Relaxed structures: P63/mmc WS2(0001) on R-3c LaAlO3(0001)

6 cells of WS2(0001) on 2 of LaAlO3(0001), with [1-100] along [2-1-10]; the film is strained by −2.5% and −2.5% in the plane and +1.8% along its normal. The learned potential PET-MAD placed the film on the substrate, for up to three pairs of terminations. DFT then relaxed up to 6 Å on each side of the interface, with the rest of the substrate held and the rest of the film rigid, and the same atoms of each slab alone.

The strained slab of P63/mmc WS2(0001) alone (48 S and 24 W atoms), relaxed in r2SCAN+rVV10:
72
Lattice="-2.6748 4.6329 0 -8.0244 -4.6329 0 0 0 35.84" pbc="T T F"
S -6.16 -1.738 6.819
S -8.835 -0.194 6.819
S -3.486 -0.193 6.819
S -6.161 1.35 6.819
S -0.811 1.351 6.819
S -3.486 2.895 6.819
W -7.944 -1.738 8.41
W -5.269 -0.194 8.41
W -7.944 1.351 8.41
W -2.594 1.351 8.41
W -5.269 2.895 8.41
W -2.594 4.439 8.41
S -6.161 -1.738 10
S -8.835 -0.194 10
S -3.486 -0.194 10
S -6.161 1.351 10
S -0.811 1.351 10
S -3.486 2.895 10
S -7.046 -3.281 13.142
S -4.372 -1.736 13.142
S -7.046 -0.192 13.142
S -1.697 -0.192 13.142
S -4.372 1.352 13.142
S -1.697 2.896 13.142
W -7.938 -1.738 14.731
W -5.263 -0.194 14.731
W -7.938 1.351 14.731
W -2.589 1.351 14.731
W -5.263 2.895 14.731
W -2.589 4.439 14.731
S -7.046 -3.282 16.32
S -4.371 -1.737 16.32
S -7.046 -0.193 16.32
S -1.696 -0.193 16.32
S -4.371 1.351 16.32
S -1.696 2.896 16.32
S -7.941 -1.739 19.473
S -5.266 -0.194 19.473
S -7.941 1.35 19.473
S -2.591 1.35 19.473
S -5.266 2.894 19.473
S -2.591 4.439 19.473
W -7.049 -3.282 21.061
W -4.374 -1.738 21.061
W -7.049 -0.193 21.061
W -1.7 -0.193 21.061
W -4.374 1.351 21.061
W -1.7 2.895 21.061
S -7.941 -1.737 22.649
S -5.266 -0.193 22.649
S -7.941 1.351 22.649
S -2.591 1.351 22.649
S -5.266 2.896 22.649
S -2.591 4.44 22.649
S -7.053 -3.278 25.711
S -4.378 -1.734 25.711
S -7.053 -0.19 25.711
S -1.703 -0.19 25.711
S -4.378 1.354 25.711
S -1.703 2.899 25.711
W -7.946 -1.735 27.299
W -5.271 -0.191 27.299
W -7.946 1.353 27.299
W -2.596 1.353 27.299
W -5.271 2.898 27.299
W -2.596 4.442 27.299
S -7.053 -3.278 28.888
S -4.378 -1.733 28.888
S -7.053 -0.189 28.888
S -1.703 -0.189 28.888
S -4.378 1.355 28.888
S -1.703 2.9 28.888
